Relaxed surfaces of TiCl2F2 (I41/a)

Miller indices refer to the conventional cell with roughly a = 10.8 Å, c = 15.8 Å. A slab's termination, or an adsorbate's site, needn't be the most stable one. Unless it was free, the lattice is the bulk crystal's, which may come from another functional.

A (101) slab (32 Cl, 32 F and 16 Ti atoms), relaxed in r2SCAN:
80
Lattice="10.6726 0 0 -5.3363 9.5035 0 0 0 32" pbc="T T F"
Cl 5.154 9.296 6.69
F 8.775 2.094 7.59
Cl 0.919 3.08 7.746
Ti -0.403 1.391 8.152
Cl 3.948 1.556 9.026
Cl 6.134 4.268 8.977
Cl 1.807 8.913 9.048
F 1.179 0.505 9.234
Cl 3.269 5.788 9.654
F 9.476 1.033 9.827
Cl -1.847 8.03 10.228
Ti 2.631 0.523 10.418
Ti 5.054 5.08 10.687
F 6.003 6.747 10.694
Cl -1.352 4.001 10.76
Ti 7.961 0.148 10.936
F 7.075 1.846 10.877
F 1.744 2.283 11.108
F 4.037 8.448 11.297
F 4.136 3.611 11.45
F -4.178 9.199 11.704
F 6.592 4.308 11.907
F 3.526 1.055 12.026
F 8.847 1.384 12.344
Ti 7.995 3.1 12.253
Cl 1.269 8.674 12.334
F 4.656 6.05 12.472
Ti 5.608 7.722 12.477
Ti 2.65 2.821 12.704
Cl 1.732 4.797 12.79
F 6.518 2.228 13.456
Cl -3.26 7.006 13.473
F 4.082 2.925 13.937
Cl -1.735 3.895 14.05
Cl 1.355 1.797 14.13
Cl 4.562 8.528 14.214
Cl 4.525 0.167 14.961
Ti 5.595 2.062 15.1
F 6.034 4.074 15.363
Cl 3.298 5.403 15.852
Cl 7.375 1.362 16.148
F 4.639 2.69 16.637
Ti 5.077 4.702 16.9
Cl 6.148 6.597 17.039
Cl 0.774 7.74 17.786
Cl -1.355 4.967 17.87
Cl 1.735 2.869 17.95
F 6.591 3.839 18.063
F 4.154 4.536 18.544
Cl -2.076 9.262 18.527
Cl 8.94 1.967 19.21
Ti 8.022 3.943 19.296
F 6.016 0.714 19.528
Ti -0.272 8.546 19.524
Ti 2.677 3.664 19.747
F 1.826 5.381 19.656
Cl 4.067 7.594 19.666
F 7.146 5.71 19.975
F 4.081 2.456 20.093
F -1.159 7.069 20.296
F 6.536 3.153 20.55
F 1.299 7.819 20.703
F -1.744 4.481 20.892
F 3.598 4.918 21.123
Ti 2.712 6.617 21.064
Cl 1.352 2.764 21.24
F 4.669 0.018 21.306
Ti 5.619 1.684 21.313
Ti -2.631 6.241 21.582
Cl -3.489 8.238 21.772
F 1.197 5.731 22.173
Cl 7.403 0.976 22.346
F -1.179 6.26 22.766
Cl 4.539 2.497 23.023
Cl 6.724 5.208 22.974
Cl 3.529 7.354 22.952
Ti 0.403 5.374 23.848
Cl -0.919 3.685 24.254
F 1.897 4.67 24.41
Cl 0.183 6.972 25.31

A (110) slab (32 Cl, 32 F and 16 Ti atoms), relaxed in r2SCAN:
80
Lattice="10.8992 0 0 -0.4485 10.8899 0 0 0 30.7185" pbc="T T F"
Cl 8.912 10.522 7.407
F 4.21 9.344 7.961
Cl 0.557 2.32 8.515
F 2.728 0.236 8.56
Cl 1.722 8.064 9.072
Cl 6.723 2.815 9.153
Cl 9.128 7.85 9.433
Ti 3.294 9.536 9.438
Ti 8.997 10.019 9.528
F 5.195 0.285 9.691
F 7.007 10.003 9.682
F -0.161 10.567 9.815
Ti 1.82 1.216 9.928
F 8.789 0.977 10.114
Ti 6.857 0.899 10.17
Cl 3.313 2.758 10.308
F 2.311 10.602 10.834
Cl 4.495 8.455 10.937
Cl 10.022 4.174 11.124
F 0.918 1.507 11.578
F 8.93 9.893 11.61
Cl 2.101 5.983 12.244
Cl 6.543 1.112 12.286
F -0.084 8.092 12.329
Cl 7.806 7.519 12.926
F 9.826 2.037 13.322
Ti 9.78 3.955 13.28
Ti 9.274 9.088 13.288
F -0.15 10.581 13.309
Cl 7.61 4.15 13.39
Cl 3.073 1.327 13.624
F 0.837 3.369 13.615
F 10.38 5.71 13.632
Ti 0.895 1.45 13.663
Ti 0.965 7.184 13.658
Cl 2.418 8.77 14.007
F 10.303 8.184 14.618
Cl 8.117 10.303 14.685
Cl 4.032 4.786 14.903
F 1.296 6.383 15.339
F 9.8 3.887 15.379
Cl 0.61 1.219 15.815
Cl 5.716 7.8 16.033
F 7.923 5.703 16.101
Cl 7.462 2.668 16.712
Cl 4.026 2.32 17.095
Ti 8.986 4.185 17.061
F 1.894 4.47 17.103
Ti 3.814 4.491 17.055
F 10.398 5.728 17.086
Cl 0.944 8.561 17.329
F 5.547 5.159 17.409
Ti 1.228 6.4 17.439
F 3.146 6.433 17.396
Ti 6.978 6.695 17.43
Cl 8.485 8.226 17.793
F 8.036 5.196 18.39
Cl 3.935 9.752 18.433
Cl 10.233 3.099 18.475
F 3.757 4.466 19.141
F 6.159 7.006 19.109
Cl 1.019 6.15 19.594
Cl 7.861 0.605 19.781
F 5.626 2.699 19.885
Cl 2.606 2.022 20.411
Ti 4.161 9.447 20.548
F 4.163 7.513 20.605
Ti 4.085 3.577 20.791
F 5.56 5.171 20.904
F 5.154 0.243 21.028
F 5.969 8.922 21.037
Ti 6.036 6.933 21.19
Ti 6.732 1.761 21.281
Cl 8.208 6.892 21.286
Cl 8.138 3.393 21.647
Cl 2.241 9.502 21.566
F 5.102 2.71 22.159
Cl 2.93 4.793 22.204
F 6.961 0.854 22.758
Cl 5.529 6.998 23.312

A (101) slab (32 Cl, 32 F and 16 Ti atoms), relaxed in r2SCAN with the first 46 atoms held:
80
Lattice="10.6726 0 0 -5.3363 9.5035 0 0 0 33.0861" pbc="T T F"
F 6.549 2.21 11.848
Cl -3.294 6.953 11.897
F 4.103 2.923 12.306
Cl -1.718 3.875 12.435
Cl 1.388 1.773 12.529
Cl 4.551 8.534 12.571
Cl 4.551 0.16 13.338
Ti 5.611 2.06 13.483
F 6.041 4.073 13.745
Cl 3.294 5.394 14.195
Cl 7.379 1.37 14.557
F 4.632 2.691 15.008
Ti 5.062 4.704 15.27
Cl 6.121 6.604 15.415
Cl -1.388 4.991 16.224
Cl 0.785 7.734 16.181
Cl 1.718 2.889 16.318
F 6.57 3.841 16.447
F 4.124 4.554 16.905
Cl -2.043 9.314 16.855
Cl 8.954 2.008 17.617
Ti 8.007 3.972 17.669
F 6.041 0.717 17.917
Ti -0.275 8.571 17.894
Cl 3.948 7.578 17.979
Ti 2.665 3.663 18.123
F 1.758 5.353 18.087
F 7.094 5.713 18.331
F 4.103 2.48 18.453
F -1.212 7.107 18.637
F 6.549 3.168 18.947
F 1.234 7.795 19.13
F -1.758 4.562 19.253
F 3.578 4.922 19.497
Ti 2.671 6.612 19.46
Cl 1.388 2.697 19.604
F 4.632 0.054 19.667
Ti 5.611 1.704 19.69
Ti -2.671 6.303 19.915
Cl -3.618 8.267 19.967
Cl 7.379 0.961 20.729
F 1.212 5.721 20.679
F -1.234 6.434 21.137
Cl 3.618 7.386 21.266
Cl 4.551 2.541 21.403
Cl 6.725 5.284 21.36
Cl 7.969 0.061 7.214
Cl 3.581 1.828 7.195
Cl 6.094 4.321 7.371
F 0.928 0.492 7.746
Cl 3.24 5.927 8.007
Cl -1.925 8.214 8.395
Ti 2.425 0.664 8.645
Cl -1.375 3.934 9.094
Ti 4.988 5.162 9.053
F 6.004 6.803 9.083
F 7.006 1.875 9.339
Ti 7.964 0.21 9.373
F 1.618 2.355 9.524
F 4.084 8.595 9.663
F 4.112 3.69 9.801
Cl 1.088 8.478 10.222
F -4.131 9.227 10.184
F 3.488 1.173 10.282
F 6.586 4.364 10.316
Ti 7.958 3.162 10.629
F 8.865 1.382 10.652
F 4.613 6.107 10.817
Ti 5.651 7.752 10.855
Ti 2.649 2.799 11.077
Cl 1.734 4.795 11.195
Cl -0.703 3.648 22.185
Ti 0.265 5.595 22.313
F 0.657 7.632 22.516
Cl 2.003 5.084 23.539
Cl -2.281 9.002 23.554
F -0.806 6.256 23.73
Ti -0.3 8.26 24.049
Cl 6.263 0.563 24.186
F -0.215 7.76 25.714

A (211) slab (48 Cl, 48 F and 24 Ti atoms), relaxed in r2SCAN with the first 64 atoms held:
120
Lattice="10.8992 0 0 -4.7768 17.9939 0 0 0 30.5635" pbc="T T F"
F 0.744 9.437 11.641
F 5.603 8.753 11.671
Cl 0.909 6.461 11.79
Cl 3.361 3.589 11.917
Ti 6.58 1.309 11.999
F 4.615 0.648 12.07
Cl 8.756 1.386 12.122
Ti -0.992 9.889 12.239
F 7.989 9.918 12.196
Ti 4.188 10.146 12.353
F 3.118 8.384 12.585
F 5.529 5.478 12.884
F 7.401 7.43 12.982
F 5.99 2.76 13.058
Cl -0.781 11.892 13.076
Cl 8.54 4.711 13.193
Cl 0.031 15.77 13.171
Cl 2.674 11.39 13.31
Ti 4.499 4.086 13.71
Cl 1.448 1.343 13.8
F 6.566 0.373 13.878
F 5.006 9.709 14.001
Cl -0.775 8.739 14.079
Ti 7.073 5.995 14.169
Cl 4.121 16.686 14.568
Cl 3.032 5.371 14.686
Cl 6.765 12.305 14.707
F 5.582 7.322 14.82
Cl -3.323 16.183 14.802
F 4.171 2.651 14.897
F 6.043 4.603 14.995
F 8.454 1.697 15.294
Ti 2.607 17.93 15.526
Ti 1.665 0.192 15.639
F 3.583 0.163 15.682
Cl 2.816 8.696 15.756
F 6.957 9.433 15.808
Ti 4.992 8.773 15.88
Cl 8.211 6.492 15.961
Cl -0.237 3.62 16.088
F -0.071 0.645 16.238
F 5.969 1.328 16.208
Cl 1.358 16.347 16.358
Cl 3.809 13.475 16.484
F 5.063 10.534 16.638
Ti 7.028 11.195 16.566
Cl -1.695 11.272 16.69
F 2.315 1.81 16.764
Ti 4.233 1.781 16.806
Ti 9.414 2.038 16.92
F 8.343 0.276 17.152
F 5.977 15.364 17.451
F -3.049 17.316 17.549
Cl 4.444 3.784 17.644
F 6.438 12.645 17.626
Cl 5.256 7.662 17.738
Cl -1.91 14.597 17.76
Cl 7.9 3.282 17.877
Ti 4.947 13.972 18.277
F 7.014 10.258 18.445
Cl 1.896 11.229 18.367
Cl 4.45 0.631 18.646
F 10.231 1.601 18.568
Ti -3.378 15.881 18.736
Cl -0.543 10.982 7.389
F 0.226 13.719 8.257
F 2.293 15.505 8.294
Cl 3.081 12.568 8.39
Ti -0.688 12.248 9.137
Cl 7.138 9.49 9.226
Cl -2.605 13.245 9.255
Ti 1.901 14.151 9.319
F 1.359 8.466 9.387
Cl 3.733 6.772 9.99
Cl 6.269 2.347 10.107
F 0.406 15.582 10.137
Cl 7.175 6.318 10.22
F -1.035 10.873 10.346
F 0.693 12.781 10.337
F 3.277 9.815 10.72
Cl -2.2 16.981 10.696
Ti 2.167 8.025 10.885
F -1.639 8.316 11.092
Ti 7.334 8.322 11.063
Cl 3.055 14.54 11.148
F 1.717 17.538 11.172
Ti -0.13 16.856 11.352
Cl 5.457 11.738 11.537
Cl -1.426 8.662 19.147
Cl 3.477 15.274 19.227
F 6.034 17.208 19.428
Cl 0.998 4.675 19.534
F 4.608 12.579 19.507
F 6.489 14.493 19.564
F -1.965 11.615 19.919
Ti 7.942 9.908 20.075
Cl 2.014 8.125 20.186
F 1.301 1.374 20.299
F 4.078 10.185 20.274
Ti 2.135 10.296 20.275
Cl 8.064 0.525 20.39
Ti 10.234 0.692 20.452
Cl -2.234 16.384 20.52
F 6.468 11.307 20.807
Cl 0.192 13.571 20.817
Cl 6.675 8.324 20.911
F -0.624 2.494 21.044
Ti 1.361 3.14 21.029
F 0.458 10.584 20.953
Cl 3.541 3.089 21.217
Ti 4.769 11.686 21.431
F 2.763 11.669 21.491
Ti -1.073 11.997 21.709
F -2.098 10.22 21.779
Cl 4.838 13.696 22.266
Cl 5.869 17.783 22.399
F 0.975 3.714 22.627
Cl -2.654 13.239 22.56
Cl 4.93 10.488 23.243
F -0.246 11.59 23.193

A (211) slab (80 Cl, 80 F and 40 Ti atoms), relaxed in r2SCAN with the first 64 atoms held:
200
Lattice="10.8992 0 0 -4.7768 17.9939 0 0 0 39.698" pbc="T T F"
F -0.071 0.645 16.238
F 5.969 1.328 16.208
Cl 1.358 16.347 16.358
Cl 3.809 13.475 16.484
F 5.063 10.534 16.638
Ti 7.028 11.195 16.566
Cl -1.695 11.272 16.69
F 2.315 1.81 16.764
Ti 4.233 1.781 16.806
Ti 9.414 2.038 16.92
F 8.343 0.276 17.152
F 5.977 15.364 17.451
F -3.049 17.316 17.549
Cl 4.444 3.784 17.644
F 6.438 12.645 17.626
Cl 5.256 7.662 17.738
Cl -1.91 14.597 17.76
Cl 7.9 3.282 17.877
Ti 4.947 13.972 18.277
F 7.014 10.258 18.445
Cl 1.896 11.229 18.367
Cl 4.45 0.631 18.646
F 10.231 1.601 18.568
Ti -3.378 15.881 18.736
Cl -1.553 8.578 19.136
Cl 1.091 4.197 19.275
Cl 3.48 15.257 19.253
Cl 1.902 8.075 19.37
F 6.031 17.208 19.387
F 4.619 12.537 19.464
F 6.492 14.489 19.562
F -1.996 11.583 19.861
Ti 7.832 9.822 20.093
F 4.031 10.049 20.249
Ti 2.113 10.078 20.207
Cl 8.041 0.588 20.323
Ti 10.218 0.665 20.447
F 1.284 1.325 20.376
Cl -2.239 16.378 20.529
Cl 0.212 13.506 20.655
F 0.378 10.531 20.805
F 6.417 11.214 20.775
Cl 6.583 8.239 20.925
Ti 1.354 3.087 21.133
Cl 9.035 5.367 21.052
F -0.611 2.426 21.205
Cl 3.53 3.164 21.257
F 2.764 11.696 21.331
Ti 4.682 11.667 21.374
Ti -1.037 11.923 21.487
F -2.108 10.162 21.72
F 0.303 7.256 22.018
F 2.176 9.208 22.116
F 0.764 4.537 22.193
Cl 4.893 13.67 22.211
Cl 3.315 6.489 22.327
Cl 5.704 17.548 22.306
Cl -2.551 13.168 22.445
Ti -0.726 5.864 22.844
Cl 7.122 3.121 22.934
F 1.341 2.15 23.012
F -0.219 11.487 23.136
Cl 4.899 10.516 23.214
Ti 1.848 7.773 23.303
Cl -0.468 10.935 7.52
F 0.362 13.651 8.421
Cl 3.285 12.668 8.464
F 2.297 15.551 8.57
Cl 7.327 9.54 9.269
Ti -0.549 12.181 9.286
F 1.247 8.659 9.474
Cl -2.444 13.219 9.453
Ti 2.022 14.109 9.51
Cl 3.735 6.981 9.807
Cl 5.946 2.045 10.042
Cl 7.241 6.37 10.243
F 0.905 12.615 10.442
F 0.444 15.306 10.442
F -0.92 10.824 10.506
Cl -2.09 16.882 10.635
F 3.255 9.913 10.732
Ti 2.183 8.119 10.855
Ti 7.434 8.367 11.105
F -1.542 8.31 11.238
Cl 3.185 14.478 11.338
F 1.653 17.356 11.348
Cl 5.51 11.72 11.534
Ti -0.146 16.64 11.574
Cl 1.007 6.456 11.687
F 5.694 8.786 11.654
Cl 3.33 3.592 11.935
F 0.812 9.466 11.876
Ti 6.455 1.248 12.007
Cl 8.624 1.369 11.951
F 4.579 0.442 12.272
F 8.055 9.928 12.295
Ti -0.914 9.864 12.416
Ti 4.213 10.151 12.36
F 3.219 8.426 12.539
F 5.504 5.484 12.884
F 5.959 2.738 12.983
F 7.432 7.424 13.02
Cl 8.512 4.673 13.192
Cl -0.74 11.892 13.24
Cl 2.77 11.436 13.375
Cl -0.335 15.504 13.384
Ti 4.459 4.12 13.726
Cl 1.447 1.325 13.791
F 6.56 0.35 13.88
F 5.053 9.683 14.015
Ti 7.066 5.986 14.166
Cl -0.776 8.715 14.258
Cl 4.115 16.686 14.559
Cl 2.989 5.382 14.701
Cl 6.766 12.308 14.711
F 5.583 7.295 14.833
Cl -3.387 16.18 14.823
F 4.171 2.652 14.89
F 6.016 4.572 14.976
F 8.456 1.69 15.287
Ti 2.614 17.928 15.534
Ti 1.661 0.191 15.642
F 3.577 0.154 15.678
Cl 2.823 8.697 15.743
F 6.969 9.429 15.824
Ti 4.998 8.773 15.869
Cl 8.187 6.429 15.982
Cl -0.239 3.616 16.084
Cl 3.665 0.471 23.717
Cl 8.701 7.141 23.819
Cl 1.443 14.122 23.867
F -1.057 4.426 24.027
F 0.372 9.104 23.964
Cl 2.337 17.966 23.969
F 0.817 6.382 24.13
F 3.217 3.493 24.415
Ti 2.147 1.718 24.665
F 9.238 1.942 24.83
Ti 7.318 1.984 24.786
Cl -2.402 10.401 24.834
Ti -0.232 10.552 25.019
F 1.709 11.251 24.97
Cl 2.987 8.275 25.095
F 0.734 3.113 25.336
Cl 5.443 5.433 25.252
F 5.577 2.448 25.351
Cl 0.892 0.139 25.49
Ti 1.741 13.021 25.729
Cl -1.499 15.292 25.666
F -0.215 12.315 25.782
Cl 3.918 13.137 25.812
F 7.974 3.599 25.9
Ti 9.897 3.56 25.939
Ti 4.168 3.846 26.034
F 3.098 2.075 26.285
F 0.694 17.206 26.614
F 7.342 1.144 26.716
Cl -0.807 5.564 26.777
F 1.135 14.471 26.783
Cl 0.017 9.46 26.889
Cl 3.708 16.418 26.938
Cl 2.651 5.078 26.999
Cl 7.414 12.674 27.133
Ti -0.336 15.827 27.435
F 1.775 12.105 27.602
F 4.988 3.391 27.669
Cl 10.119 2.405 27.773
Ti 2.252 17.709 27.916
Cl 4.177 10.445 28.242
Cl -1.8 17.109 28.415
F 5.539 1.032 28.606
Cl 6.708 6.5 28.619
F -0.675 14.399 28.63
F 1.207 16.321 28.728
F 3.617 13.435 29.03
Ti 2.68 11.689 29.225
F -1.246 11.983 29.178
Ti -3.18 12.07 29.175
F 6.948 3.2 29.418
Cl 7.589 9.915 29.406
Cl 2.802 2.387 29.521
Ti 4.972 2.544 29.581
Cl 8.172 0.221 29.697
F 6.048 12.455 29.831
Cl 5.796 15.44 29.843
Cl 1.415 10.098 30.047
F 1.149 13.046 29.969
F 5.03 4.361 30.12
Ti 7.029 4.97 30.13
Cl 9.205 4.888 30.345
F -2.584 13.497 30.346
Ti -0.588 13.423 30.472
Ti 4.598 13.825 30.745
F 3.583 12.009 30.877
Cl -0.462 15.358 31.456
Cl 5.375 1.696 31.556
F 6.631 5.563 31.718
Cl 3.02 15.002 31.694
Cl -0.66 12.087 32.194
F 5.509 13.38 32.169

A (001) slab (32 Cl, 32 F and 16 Ti atoms), relaxed in r2SCAN:
80
Lattice="10.6726 0 0 0 10.6726 0 0 0 29.9936" pbc="T T F"
F 10.614 2.349 7.253
F 0.059 8.324 7.253
Cl 3.434 4.674 7.67
Cl 7.238 5.999 7.67
F 9.451 4.038 8.775
F 1.222 6.634 8.775
Ti 0.366 2.629 8.917
Ti 10.307 8.043 8.917
Cl 2.221 1.467 8.964
Cl 8.451 9.205 8.964
Cl 6.646 3.282 9.484
F 1.196 4.192 9.54
Ti 7.996 4.988 9.455
Ti 2.676 5.684 9.455
F 9.477 6.481 9.54
Cl 4.026 7.391 9.484
Cl 9.796 1.514 10.316
Cl 0.877 9.158 10.316
F 3.567 4.649 10.798
F 7.105 6.024 10.798
F 8.88 4.565 11.296
F 1.792 6.108 11.296
Cl 4.553 1.699 11.765
Cl 6.12 8.974 11.765
Cl 1.371 3.313 12.559
F 6.53 4.115 12.603
Ti 2.671 5.07 12.638
Ti 8.001 5.602 12.638
F 4.142 6.557 12.603
Cl 9.302 7.36 12.559
Cl 7.397 1.413 13.433
Ti 5.613 2.665 13.403
F 4.089 4.109 13.436
F 6.583 6.563 13.436
Ti 5.06 8.007 13.403
Cl 3.276 9.26 13.433
Cl 8.943 4.579 14.317
Cl 1.729 6.093 14.317
F 4.645 1.747 14.785
F 6.027 8.926 14.785
F 6.027 3.59 15.209
F 4.645 7.083 15.209
Cl 1.729 0.757 15.677
Cl 8.943 9.916 15.677
F 6.583 1.227 16.558
Ti 5.06 2.671 16.59
Cl 3.276 3.923 16.561
Cl 7.397 6.749 16.561
Ti 5.613 8.001 16.59
F 4.089 9.446 16.558
Ti 8.001 0.266 17.355
F 4.142 1.221 17.391
Cl 9.302 2.023 17.435
Cl 1.371 8.649 17.435
F 6.53 9.452 17.391
Ti 2.671 10.406 17.355
Cl 6.12 3.638 18.229
Cl 4.553 7.035 18.229
F 1.792 0.771 18.698
F 8.88 9.901 18.698
F 7.105 0.688 19.196
F 3.567 9.985 19.196
Cl 0.877 3.822 19.678
Cl 9.796 6.85 19.678
Ti 2.676 0.348 20.539
F 9.477 1.144 20.454
Cl 4.026 2.055 20.509
Cl 6.646 8.618 20.509
F 1.196 9.528 20.454
Ti 7.996 10.325 20.539
Cl 8.451 3.869 21.029
Cl 2.221 6.804 21.029
Ti 10.307 2.707 21.077
Ti 0.366 7.966 21.077
F 1.222 1.298 21.218
F 9.451 9.374 21.218
Cl 7.238 0.662 22.324
Cl 3.434 10.01 22.324
F 0.059 2.988 22.74
F 10.614 7.685 22.74

A (312) slab (64 Cl, 64 F and 32 Ti atoms), relaxed in r2SCAN:
160
Lattice="10.8992 0 0 0.897 26.4985 0 0 0 27.0174" pbc="T T F"
Cl 5.403 15.506 6.146
F 4.095 6.025 6.441
F 5.482 8.416 6.877
Cl 9.509 9.199 6.933
F 9.91 1.391 7.147
Cl 2.36 8.671 7.291
Ti 4.156 7.438 7.458
Cl 6.659 19.088 7.679
Cl 2.872 2.752 7.947
F 10.871 3.735 7.9
F 7.794 6.831 7.896
F 1.953 5.623 8.311
Cl 2.828 15.606 8.263
Ti 5.013 15.578 8.291
Cl 7.795 26.263 8.321
Cl 4.161 23.744 8.38
F 1.661 25.448 8.401
F 7.02 16.169 8.494
Ti 9.892 2.249 8.649
Ti 8.683 8.135 8.626
Cl 7.687 22.987 8.76
Cl 8.032 3.326 8.922
Ti 1.593 4.089 9.101
Cl 5.441 13.675 9.252
F 5.081 17.125 9.403
Ti 7.054 17.821 9.416
Cl 4.644 6.946 9.532
F 10.232 7.689 9.531
Cl 9.224 17.979 9.528
Cl 7.433 9.588 9.64
Ti 2.615 24.647 9.638
F 9.512 0.781 9.726
Cl 3.835 20.091 9.807
F 3.685 26.439 9.836
F 0.436 2.548 9.863
Ti 7.883 24.807 9.945
F 10.904 5.217 10.052
F 9.803 24.719 10.1
Cl 1.457 22.854 10.155
F 6.139 25.146 10.542
Cl 0.98 10.137 10.582
F 6.465 19.073 10.701
Cl 5.063 1.557 10.896
Cl 8.116 6.413 10.924
F 1.253 25.77 10.916
Cl 2.693 4.232 10.986
F 7.035 16.58 11.097
Cl 1.882 17.511 11.237
F 6.014 21.735 11.175
Ti 10.329 6.461 11.311
F 1.286 7.167 11.333
F 3.669 24.649 11.343
Cl 9.373 14.789 11.388
Cl 9.059 20.89 11.371
F 8.498 26.175 11.374
Ti 10.423 26.086 11.495
Ti 4.665 26.373 11.46
Cl 1.92 14.207 11.564
Ti 4.967 20.198 11.664
F 7.879 23.591 11.684
F 10.254 8.124 12.256
Ti 1.313 8.866 12.335
Cl 3.48 8.975 12.438
F 4.651 18.542 12.52
Ti 7.553 21.942 12.531
Cl 9.718 1.483 12.588
Cl 9.063 11.227 12.589
Ti 7.843 15.768 12.593
Cl 2.346 0.965 12.706
Ti 2.103 16.001 12.792
F 4.028 15.959 12.807
F 8.924 17.555 12.759
Cl 3.503 21.253 12.885
Cl 10.405 5.109 12.986
Cl 6.557 14.047 12.963
F 6.514 20.412 13.036
F 5.523 25.634 13.019
Cl 10.544 24.693 13.165
F 11.263 16.317 13.459
F 6.049 23.137 13.467
F 0.746 10.164 13.55
F 6.431 16.983 13.559
Cl 7.151 8.607 13.853
Cl 6.392 1.693 14.031
F 1.272 7.666 13.998
F 11.181 12.888 13.981
Cl 3.292 12.047 14.132
Cl 11.138 19.253 14.054
F 2.767 17.341 14.211
Ti 4.692 17.299 14.225
Cl 3.552 5.837 14.312
F 8.771 15.745 14.259
Cl 7.079 5.318 14.43
Ti 9.852 17.532 14.424
Cl 8.631 22.073 14.429
Ti 10.142 11.358 14.486
F 2.144 14.758 14.498
Cl 3.315 24.325 14.579
Ti 5.482 24.434 14.683
F 7.441 25.176 14.761
F 9.815 9.709 15.334
Ti 1.829 13.102 15.354
Ti 7.271 7.214 15.522
Cl 4.875 19.093 15.453
Ti 2.13 6.927 15.557
F 9.197 7.125 15.643
Cl 8.635 12.41 15.646
Cl 8.322 18.511 15.629
Ti 6.469 0.34 15.706
F 3.126 8.651 15.674
F 5.509 26.133 15.684
F 0.782 11.565 15.843
Cl 4.913 15.789 15.78
F 10.66 16.72 15.92
Cl 3.205 2.569 16.032
Cl 8.681 0.389 16.093
Cl 0.835 5.244 16.121
F 5.542 7.531 16.102
F 11.229 14.227 16.317
Cl 5.815 23.163 16.435
F 0.656 8.154 16.476
F 7.892 8.581 16.918
Cl 5.339 10.446 16.862
F 5.893 1.585 16.965
Ti 9.811 8.494 17.072
F 5.462 4.254 17.155
F 3.11 6.861 17.182
Cl 2.96 13.209 17.21
F 7.285 6.02 17.291
Ti 4.18 8.653 17.379
Cl 10.261 23.712 17.378
Cl 8.471 15.321 17.489
F 7.462 25.611 17.487
Cl 2.152 26.354 17.485
Ti 10.64 15.479 17.601
F 1.714 16.175 17.614
Cl 1.354 19.625 17.766
Ti 4.305 2.712 17.917
Cl 8.766 3.476 18.095
Cl 10.007 10.313 18.257
Ti 6.905 4.553 18.369
Ti 9.011 25.165 18.391
F 10.674 17.132 18.523
F 5.134 7.852 18.617
Cl 2.634 9.556 18.638
F 3.945 1.179 18.706
Cl 9.899 7.037 18.696
Ti 1.782 17.722 18.726
Cl 3.968 17.694 18.755
F 5.927 3.066 19.118
Cl 3.026 4.05 19.07
F 9.901 26.469 19.121
Cl 11.035 14.212 19.338
Ti 2.64 25.862 19.559
Cl 4.435 24.629 19.727
F 6.887 5.411 19.87
Cl 8.185 24.101 20.085
F 1.314 24.884 20.14
F 1.803 0.777 20.577
Cl 1.392 17.794 20.871

A (001) slab (32 Cl, 32 F and 16 Ti atoms), relaxed in r2SCAN:
80
Lattice="10.6726 0 0 0 10.6726 0 0 0 32.9951" pbc="T T F"
Cl 4.581 1.766 7.403
Cl 6.092 8.907 7.403
F 6.102 4.134 8.438
F 4.57 6.538 8.438
Cl 7.766 1.425 8.678
Cl 2.906 9.248 8.678
Ti 5.905 2.494 8.984
Ti 4.767 8.178 8.984
F 4.813 1.664 10.343
F 5.86 9.009 10.343
F 6.42 3.305 10.827
F 4.253 7.368 10.827
Cl 1.728 0.876 11.246
Cl 8.945 9.797 11.246
Cl 3.609 4.098 11.685
Cl 7.064 6.575 11.685
Ti 5.188 2.648 12.121
Ti 5.485 8.025 12.121
F 6.553 1.062 12.195
F 4.12 9.61 12.195
Ti 8.03 0.155 12.936
Cl 9.272 1.946 12.947
Cl 1.401 8.727 12.947
Ti 2.643 10.518 12.936
F 4.067 1.39 12.97
F 6.605 9.282 12.97
Cl 6.137 3.598 13.838
Cl 4.536 7.075 13.838
F 1.726 0.787 14.32
F 8.947 9.885 14.32
F 7.094 0.588 14.747
F 3.579 10.085 14.747
Cl 0.693 3.636 15.213
Cl 9.98 7.037 15.213
Ti 2.663 0.353 16.135
F 9.427 1.196 16.067
Cl 3.9 2.148 16.106
Cl 6.773 8.524 16.106
F 1.246 9.477 16.067
Ti 8.01 10.32 16.135
F 1.196 1.246 16.928
Ti 10.32 2.663 16.86
Cl 8.524 3.9 16.889
Cl 2.148 6.773 16.889
Ti 0.353 8.01 16.86
F 9.477 9.427 16.928
Cl 7.037 0.693 17.782
Cl 3.636 9.98 17.782
F 0.588 3.579 18.248
F 10.085 7.094 18.248
F 9.885 1.726 18.676
F 0.787 8.947 18.676
Cl 3.598 4.536 19.157
Cl 7.075 6.137 19.157
Cl 1.946 1.401 20.048
F 9.282 4.067 20.025
F 1.39 6.605 20.025
Cl 8.727 9.272 20.048
Ti 0.155 2.643 20.059
Ti 10.518 8.03 20.059
F 1.062 4.12 20.8
F 9.61 6.553 20.8
Ti 8.025 5.188 20.874
Ti 2.648 5.485 20.874
Cl 6.575 3.609 21.31
Cl 4.098 7.064 21.31
Cl 9.797 1.728 21.749
Cl 0.876 8.945 21.749
F 3.305 4.253 22.168
F 7.368 6.42 22.168
F 9.009 4.813 22.652
F 1.664 5.86 22.652
Ti 2.494 4.767 24.011
Ti 8.178 5.905 24.011
Cl 1.425 2.906 24.317
Cl 9.248 7.766 24.317
F 4.134 4.57 24.557
F 6.538 6.102 24.557
Cl 8.907 4.581 25.592
Cl 1.766 6.092 25.592
